Relaxed structures from a DFT study of an adlayer of OH on Hf/N-terminated HfN(100)

They can include metastable forms and reference structures, such as a clean host or a free molecule. Learned potentials proposed many of the starting structures, and made any amorphous part.

A slab (H11Hf40N40O11), relaxed in rev-vdW-DF2 with the first 40 atoms held:
102
Lattice="10.1277 0 0 0 10.1277 0 0 0 22.5" pbc="T T F"
N 0.01 0 6
Hf 5.074 0 6
N 3.048 1.013 6
Hf 8.112 1.013 6
Hf 1.023 2.026 6
N 6.087 2.026 6
Hf 4.061 3.038 6
N 9.125 3.038 6
N 2.035 4.051 6
Hf 7.099 4.051 6
Hf 0.01 5.064 6
N 5.074 5.064 6
Hf 3.048 6.077 6
N 8.112 6.077 6
N 1.023 7.089 6
Hf 6.087 7.089 6
N 4.061 8.102 6
Hf 9.125 8.102 6
Hf 2.035 9.115 6
N 7.099 9.115 6
Hf 0.01 0 8.265
N 5.074 0 8.265
Hf 3.048 1.013 8.265
N 8.112 1.013 8.265
N 1.023 2.026 8.265
Hf 6.087 2.026 8.265
N 4.061 3.038 8.265
Hf 9.125 3.038 8.265
Hf 2.035 4.051 8.265
N 7.099 4.051 8.265
N 0.01 5.064 8.265
Hf 5.074 5.064 8.265
N 3.048 6.077 8.265
Hf 8.112 6.077 8.265
Hf 1.023 7.089 8.265
N 6.087 7.089 8.265
Hf 4.061 8.102 8.265
N 9.125 8.102 8.265
N 2.035 9.115 8.265
Hf 7.099 9.115 8.265
Hf 8.081 1.022 10.548
Hf 1.02 2.019 10.519
Hf 7.071 4.031 10.544
Hf 0.003 5.064 10.5
Hf 3.068 6.065 10.509
Hf 6.102 7.106 10.527
Hf 9.127 8.12 10.507
Hf 2.041 9.124 10.509
N 0.006 0.005 10.649
Hf 5.079 0.019 10.554
N 3.038 1.014 10.64
N 6.08 2.024 10.564
Hf 4.08 3.012 10.56
N 9.118 3.045 10.604
N 2.036 4.052 10.604
N 5.079 5.066 10.609
N 8.112 6.075 10.6
N 1.032 7.079 10.584
N 4.063 8.091 10.592
N 7.108 9.122 10.657
N 9.157 8.059 12.637
N 2.035 9.077 12.648
N 8.089 1.056 12.719
N 1.006 2.048 12.67
N 4.066 3.034 12.726
N 7.1 4.07 12.729
N 0.01 5.075 12.723
N 3.066 6.062 12.721
N 5.011 10.078 12.662
N 6.107 7.129 12.752
Hf 1.039 7.092 12.942
Hf 9.076 3.051 12.962
Hf 2.015 4.063 12.992
Hf 5.087 5.056 13.022
Hf 8.134 6.103 12.991
Hf 4.088 8.113 12.987
Hf 0.041 0.008 13.13
Hf 2.959 0.992 13.141
Hf 7.221 9.166 13.126
Hf 5.943 1.872 13.564
O 1.462 0.504 14.672
O 8.883 9.534 14.701
O 6.399 0.002 14.767
O 4.16 1.456 14.787
O 9.311 3.02 14.918
O 2.028 3.977 14.946
O 8.092 6.388 14.945
O 0.969 7.28 14.925
O 3.818 8.235 14.925
O 5.176 4.929 14.964
H 9.184 8.694 15.104
O 6.62 2.641 15.266
H 1.69 9.908 15.286
H 7.088 0.192 15.435
H 4.395 0.725 15.393
H 7.574 2.825 15.442
H 0.021 3.154 15.402
H 5.669 4.174 15.381
H 3.107 7.775 15.411
H 2.795 3.991 15.544
H 7.336 6.174 15.519
H 0.438 6.71 15.509

A slab (H11Hf40N40O11), relaxed in rev-vdW-DF2 with the first 40 atoms held:
102
Lattice="10.1277 0 0 0 10.1277 0 0 0 22.5" pbc="T T F"
N 0.01 0 6
Hf 5.074 0 6
N 3.048 1.013 6
Hf 8.112 1.013 6
Hf 1.023 2.026 6
N 6.087 2.026 6
Hf 4.061 3.038 6
N 9.125 3.038 6
N 2.035 4.051 6
Hf 7.099 4.051 6
Hf 0.01 5.064 6
N 5.074 5.064 6
Hf 3.048 6.077 6
N 8.112 6.077 6
N 1.023 7.089 6
Hf 6.087 7.089 6
N 4.061 8.102 6
Hf 9.125 8.102 6
Hf 2.035 9.115 6
N 7.099 9.115 6
Hf 0.01 0 8.265
N 5.074 0 8.265
Hf 3.048 1.013 8.265
N 8.112 1.013 8.265
N 1.023 2.026 8.265
Hf 6.087 2.026 8.265
N 4.061 3.038 8.265
Hf 9.125 3.038 8.265
Hf 2.035 4.051 8.265
N 7.099 4.051 8.265
N 0.01 5.064 8.265
Hf 5.074 5.064 8.265
N 3.048 6.077 8.265
Hf 8.112 6.077 8.265
Hf 1.023 7.089 8.265
N 6.087 7.089 8.265
Hf 4.061 8.102 8.265
N 9.125 8.102 8.265
N 2.035 9.115 8.265
Hf 7.099 9.115 8.265
Hf 5.061 0.026 10.533
Hf 8.136 1.008 10.55
Hf 4.043 3.029 10.531
Hf 7.096 4.026 10.516
Hf -0.001 5.039 10.523
Hf 3.037 6.077 10.515
Hf 6.088 7.099 10.496
Hf 9.149 8.104 10.507
Hf 2.046 9.133 10.527
N 3.044 1.02 10.617
Hf 1.019 2.02 10.572
N 9.11 3.028 10.616
N 5.072 5.076 10.591
N 8.101 6.074 10.578
N 4.072 8.106 10.59
N 7.103 9.116 10.602
N 6.093 2.02 10.665
N 2.028 4.059 10.655
N 1.022 7.078 10.653
N 0.024 10.116 10.658
N 9.093 8.078 12.643
N 5.08 0.002 12.684
N 8.173 0.957 12.736
N 0.975 2.035 12.685
N 4.073 3.083 12.658
N 7.07 4.087 12.679
N 10.064 5.034 12.665
N 3.081 6.097 12.691
N 6.095 7.101 12.724
N 2.077 9.071 12.668
Hf 8.112 6.067 12.929
Hf 5.084 5.087 12.958
Hf 4.069 8.15 12.971
Hf 7.15 9.098 12.967
Hf 6.03 1.99 13.108
Hf 1.981 4.13 13.113
Hf 1.024 7.054 13.104
Hf 0.165 10.016 13.146
Hf 9.026 2.972 13.2
Hf 3.021 1.204 13.373
O 4.687 1.452 14.747
O 7.352 2.459 14.717
O 2.519 2.925 14.732
O 1.523 5.63 14.657
O 0.431 8.353 14.704
O 1.49 0.521 14.754
O 5.123 4.908 14.929
O 8.273 6.151 14.908
O 4.033 8.338 14.92
O 7.207 9.251 14.944
O 9.917 3.237 14.996
H 9.727 8.012 15.096
H 1.687 2.71 15.216
H 7.022 3.251 15.19
H 0.765 5.317 15.193
H 4.446 2.201 15.33
H 1.656 9.823 15.257
H 7.604 6.474 15.533
H 4.706 8.734 15.497
H 7.208 10.067 15.471
H 4.425 5.135 15.565
H 9.357 3.129 15.782

A slab (H12Hf40N40O12), relaxed in rev-vdW-DF2 with the first 40 atoms held:
104
Lattice="10.1277 0 0 0 10.1277 0 0 0 22.5" pbc="T T F"
N 0.01 0 6
Hf 5.074 0 6
N 3.048 1.013 6
Hf 8.112 1.013 6
Hf 1.023 2.026 6
N 6.087 2.026 6
Hf 4.061 3.038 6
N 9.125 3.038 6
N 2.035 4.051 6
Hf 7.099 4.051 6
Hf 0.01 5.064 6
N 5.074 5.064 6
Hf 3.048 6.077 6
N 8.112 6.077 6
N 1.023 7.089 6
Hf 6.087 7.089 6
N 4.061 8.102 6
Hf 9.125 8.102 6
Hf 2.035 9.115 6
N 7.099 9.115 6
Hf 0.01 0 8.265
N 5.074 0 8.265
Hf 3.048 1.013 8.265
N 8.112 1.013 8.265
N 1.023 2.026 8.265
Hf 6.087 2.026 8.265
N 4.061 3.038 8.265
Hf 9.125 3.038 8.265
Hf 2.035 4.051 8.265
N 7.099 4.051 8.265
N 0.01 5.064 8.265
Hf 5.074 5.064 8.265
N 3.048 6.077 8.265
Hf 8.112 6.077 8.265
Hf 1.023 7.089 8.265
N 6.087 7.089 8.265
Hf 4.061 8.102 8.265
N 9.125 8.102 8.265
N 2.035 9.115 8.265
Hf 7.099 9.115 8.265
Hf 5.074 0.017 10.514
Hf 4.032 3.047 10.542
Hf 7.115 4.017 10.528
Hf 3.021 6.058 10.534
Hf 6.09 7.085 10.497
Hf 9.148 8.118 10.527
Hf 2.031 9.129 10.531
N 0.021 0.006 10.641
Hf 8.134 1.018 10.553
Hf 1.014 2.045 10.607
N 6.08 2.024 10.64
N 9.124 3.032 10.604
N 2.025 4.057 10.583
Hf 0.015 5.041 10.553
N 5.074 5.067 10.588
N 8.106 6.077 10.582
N 1.025 7.089 10.639
N 4.07 8.095 10.588
N 7.1 9.109 10.589
N 3.05 1.018 10.653
N 8.059 0.984 12.682
N 1.038 2.075 12.733
N 4.038 3.094 12.666
N 7.105 4.062 12.659
N 10.093 5.123 12.681
N 3.079 6.064 12.713
N 6.094 7.08 12.726
N 9.098 8.093 12.675
N 2.087 9.065 12.658
N 5.087 10.097 12.658
Hf 5.06 5.056 12.94
Hf 8.113 6.041 12.938
Hf 4.081 8.1 12.956
Hf 7.125 9.101 12.969
Hf 3.128 1.065 13.133
Hf 6.037 2.007 13.143
Hf 1.007 7.118 13.091
Hf 0.186 10.101 13.319
Hf 9.001 2.851 13.406
Hf 1.867 4.115 13.435
O 1.896 0.572 14.734
O 4.616 1.46 14.66
O 0.523 8.465 14.725
O 9.459 1.136 14.804
O 7.28 2.596 14.771
O 1.417 5.888 14.753
O 0.168 3.604 14.879
O 5.278 4.796 14.909
O 8.208 5.921 14.915
O 3.994 8.249 14.918
O 7.176 9.289 14.92
H 6.875 3.423 15.12
O 2.841 3.483 15.132
H 4.209 2.202 15.171
H 10.029 4.482 15.228
H 9.869 8.144 15.216
H 2.176 9.889 15.209
H 2.141 6.216 15.32
H 4.486 4.452 15.38
H 7.552 10.032 15.427
H 10.126 1.44 15.45
H 7.446 5.951 15.519
H 4.691 8.582 15.51
H 2.197 3.35 15.851

A slab (H12Hf40N40O12), relaxed in rev-vdW-DF2 with the first 40 atoms held:
104
Lattice="10.1277 0 0 0 10.1277 0 0 0 22.5" pbc="T T F"
N 0.01 0 6
Hf 5.074 0 6
N 3.048 1.013 6
Hf 8.112 1.013 6
Hf 1.023 2.026 6
N 6.087 2.026 6
Hf 4.061 3.038 6
N 9.125 3.038 6
N 2.035 4.051 6
Hf 7.099 4.051 6
Hf 0.01 5.064 6
N 5.074 5.064 6
Hf 3.048 6.077 6
N 8.112 6.077 6
N 1.023 7.089 6
Hf 6.087 7.089 6
N 4.061 8.102 6
Hf 9.125 8.102 6
Hf 2.035 9.115 6
N 7.099 9.115 6
Hf 0.01 0 8.265
N 5.074 0 8.265
Hf 3.048 1.013 8.265
N 8.112 1.013 8.265
N 1.023 2.026 8.265
Hf 6.087 2.026 8.265
N 4.061 3.038 8.265
Hf 9.125 3.038 8.265
Hf 2.035 4.051 8.265
N 7.099 4.051 8.265
N 0.01 5.064 8.265
Hf 5.074 5.064 8.265
N 3.048 6.077 8.265
Hf 8.112 6.077 8.265
Hf 1.023 7.089 8.265
N 6.087 7.089 8.265
Hf 4.061 8.102 8.265
N 9.125 8.102 8.265
N 2.035 9.115 8.265
Hf 7.099 9.115 8.265
Hf 5.061 0.03 10.526
Hf 8.137 1.014 10.541
Hf 4.036 3.036 10.541
Hf 7.112 4.021 10.526
Hf 0.008 5.039 10.543
Hf 3.022 6.061 10.525
Hf 6.086 7.089 10.498
Hf 9.151 8.118 10.524
Hf 2.038 9.14 10.543
N 3.049 1.022 10.621
Hf 1.023 2.026 10.6
N 6.087 2.025 10.642
N 9.124 3.029 10.62
N 2.023 4.052 10.63
N 5.079 5.067 10.585
N 8.107 6.079 10.586
N 1.022 7.089 10.646
N 4.067 8.1 10.586
N 7.095 9.111 10.586
N 0.022 10.127 10.63
N 8.068 0.958 12.666
N 1.022 2.026 12.717
N 4.108 3.092 12.666
N 7.108 4.063 12.687
N 10.083 5.115 12.681
N 3.075 6.059 12.676
N 6.086 7.089 12.674
N 9.099 8.12 12.676
N 2.09 9.063 12.681
N 5.064 10.116 12.688
Hf 5.043 5.08 12.946
Hf 8.1 6.048 12.941
Hf 4.073 8.13 12.942
Hf 7.131 9.098 12.946
Hf 6.087 2.026 13.111
Hf 1.022 7.091 13.095
Hf 1.857 4.112 13.316
Hf 0.186 10.068 13.315
Hf 3.135 1.2 13.351
Hf 9.04 2.851 13.351
O 4.828 1.412 14.737
O 7.347 2.638 14.737
O 1.516 5.787 14.733
O 0.529 8.395 14.733
O 1.871 0.466 14.843
O 9.45 1.116 14.796
O 2.723 2.936 14.796
O 0.175 3.586 14.843
O 5.131 5.151 14.926
O 8.166 6.231 14.918
O 4.008 7.946 14.918
O 7.044 9.026 14.926
H 10.112 4.459 15.243
H 2.286 6.128 15.229
H 9.887 8.054 15.229
H 2.059 9.721 15.243
H 7.586 1.908 15.344
H 4.588 2.143 15.343
H 7.733 7.004 15.336
H 4.441 7.173 15.336
H 10.126 1.379 15.45
H 2.05 2.67 15.451
H 5.929 4.964 15.45
H 6.246 9.213 15.451

A slab (H12Hf40N40O12), relaxed in rev-vdW-DF2 with the first 40 atoms held:
104
Lattice="10.1277 0 0 0 10.1277 0 0 0 22.5" pbc="T T F"
N 0.01 0 6
Hf 5.074 0 6
N 3.048 1.013 6
Hf 8.112 1.013 6
Hf 1.023 2.026 6
N 6.087 2.026 6
Hf 4.061 3.038 6
N 9.125 3.038 6
N 2.035 4.051 6
Hf 7.099 4.051 6
Hf 0.01 5.064 6
N 5.074 5.064 6
Hf 3.048 6.077 6
N 8.112 6.077 6
N 1.023 7.089 6
Hf 6.087 7.089 6
N 4.061 8.102 6
Hf 9.125 8.102 6
Hf 2.035 9.115 6
N 7.099 9.115 6
Hf 0.01 0 8.265
N 5.074 0 8.265
Hf 3.048 1.013 8.265
N 8.112 1.013 8.265
N 1.023 2.026 8.265
Hf 6.087 2.026 8.265
N 4.061 3.038 8.265
Hf 9.125 3.038 8.265
Hf 2.035 4.051 8.265
N 7.099 4.051 8.265
N 0.01 5.064 8.265
Hf 5.074 5.064 8.265
N 3.048 6.077 8.265
Hf 8.112 6.077 8.265
Hf 1.023 7.089 8.265
N 6.087 7.089 8.265
Hf 4.061 8.102 8.265
N 9.125 8.102 8.265
N 2.035 9.115 8.265
Hf 7.099 9.115 8.265
Hf 5.057 0.025 10.526
Hf 8.131 1.012 10.541
Hf 4.032 3.036 10.545
Hf 7.111 4.018 10.524
Hf 0.016 5.038 10.539
Hf 3.026 6.062 10.527
Hf 6.087 7.093 10.497
Hf 9.155 8.117 10.522
Hf 2.037 9.136 10.544
N 0.019 -0.001 10.636
N 3.045 1.021 10.625
Hf 1.019 2.026 10.608
N 6.082 2.025 10.634
N 9.122 3.027 10.615
N 2.025 4.052 10.62
N 5.075 5.07 10.59
N 8.107 6.078 10.585
N 1.027 7.088 10.638
N 4.069 8.1 10.592
N 7.097 9.11 10.587
N 8.048 0.97 12.672
N 1.011 2.031 12.73
N 4.091 3.088 12.666
N 7.099 4.077 12.663
N 10.099 5.124 12.66
N 3.08 6.068 12.694
N 6.103 7.09 12.721
N 9.103 8.096 12.664
N 2.078 9.052 12.682
N 5.067 10.121 12.668
Hf 5.058 5.068 12.942
Hf 8.12 6.043 12.909
Hf 4.077 8.134 12.969
Hf 7.128 9.093 12.958
Hf 6.066 2.002 13.114
Hf 1.034 7.094 13.101
Hf 3.12 1.192 13.348
Hf 0.188 10.05 13.323
Hf 9.017 2.818 13.36
Hf 1.837 4.126 13.354
O 4.782 1.409 14.727
O 1.68 5.836 14.726
O 0.455 8.362 14.749
O 1.843 0.445 14.836
O 9.432 1.1 14.788
O 7.312 2.619 14.752
O 2.683 2.927 14.826
O 0.123 3.637 14.858
O 5.285 4.912 14.92
O 8.417 5.92 14.911
O 4.099 8.341 14.922
O 7.218 9.229 14.923
H 6.94 3.462 15.091
H 9.778 4.456 15.138
H 9.729 8.066 15.127
H 2.116 9.716 15.222
H 4.55 2.134 15.342
H 4.806 8.77 15.437
H 7.618 9.985 15.392
H 10.059 1.371 15.483
H 2.016 2.623 15.471
H 1.13 5.801 15.527
H 7.686 6.067 15.538
H 4.63 5.16 15.592

A slab (H12Hf40N40O12), relaxed in rev-vdW-DF2 with the first 40 atoms held:
104
Lattice="10.1277 0 0 0 10.1277 0 0 0 22.5" pbc="T T F"
N 0.01 0 6
Hf 5.074 0 6
N 3.048 1.013 6
Hf 8.112 1.013 6
Hf 1.023 2.026 6
N 6.087 2.026 6
Hf 4.061 3.038 6
N 9.125 3.038 6
N 2.035 4.051 6
Hf 7.099 4.051 6
Hf 0.01 5.064 6
N 5.074 5.064 6
Hf 3.048 6.077 6
N 8.112 6.077 6
N 1.023 7.089 6
Hf 6.087 7.089 6
N 4.061 8.102 6
Hf 9.125 8.102 6
Hf 2.035 9.115 6
N 7.099 9.115 6
Hf 0.01 0 8.265
N 5.074 0 8.265
Hf 3.048 1.013 8.265
N 8.112 1.013 8.265
N 1.023 2.026 8.265
Hf 6.087 2.026 8.265
N 4.061 3.038 8.265
Hf 9.125 3.038 8.265
Hf 2.035 4.051 8.265
N 7.099 4.051 8.265
N 0.01 5.064 8.265
Hf 5.074 5.064 8.265
N 3.048 6.077 8.265
Hf 8.112 6.077 8.265
Hf 1.023 7.089 8.265
N 6.087 7.089 8.265
Hf 4.061 8.102 8.265
N 9.125 8.102 8.265
N 2.035 9.115 8.265
Hf 7.099 9.115 8.265
Hf 5.057 0.026 10.526
Hf 8.131 1.012 10.541
Hf 4.032 3.036 10.545
Hf 7.111 4.019 10.524
Hf 0.016 5.038 10.538
Hf 3.026 6.062 10.528
Hf 6.087 7.093 10.497
Hf 9.155 8.118 10.522
Hf 2.037 9.136 10.544
N 0.019 -0.001 10.636
N 3.044 1.021 10.624
Hf 1.018 2.026 10.607
N 6.082 2.025 10.634
N 9.122 3.027 10.615
N 2.025 4.052 10.62
N 5.075 5.07 10.59
N 8.107 6.078 10.585
N 1.027 7.089 10.638
N 4.069 8.1 10.592
N 7.097 9.11 10.587
N 8.048 0.97 12.672
N 1.01 2.031 12.73
N 4.091 3.089 12.666
N 7.1 4.076 12.663
N 10.1 5.126 12.659
N 3.081 6.068 12.694
N 6.103 7.09 12.722
N 9.102 8.095 12.664
N 2.078 9.053 12.682
N 5.067 10.121 12.668
Hf 5.058 5.068 12.941
Hf 8.12 6.042 12.909
Hf 4.077 8.134 12.969
Hf 7.128 9.093 12.958
Hf 6.065 2.001 13.114
Hf 1.034 7.095 13.1
Hf 3.119 1.192 13.348
Hf 0.187 10.051 13.323
Hf 9.017 2.818 13.359
Hf 1.836 4.127 13.355
O 4.78 1.41 14.727
O 1.68 5.837 14.726
O 0.455 8.364 14.749
O 1.842 0.447 14.836
O 9.431 1.1 14.788
O 7.31 2.618 14.751
O 2.681 2.928 14.827
O 0.121 3.639 14.857
O 5.293 4.91 14.919
O 8.423 5.92 14.91
O 4.101 8.343 14.922
O 7.216 9.23 14.924
H 6.935 3.46 15.092
H 9.771 4.457 15.134
H 9.731 8.066 15.128
H 2.113 9.717 15.223
H 4.549 2.135 15.341
H 4.809 8.771 15.436
H 7.618 9.987 15.39
H 10.057 1.372 15.483
H 2.015 2.625 15.471
H 1.127 5.799 15.525
H 7.692 6.063 15.537
H 4.636 5.16 15.59
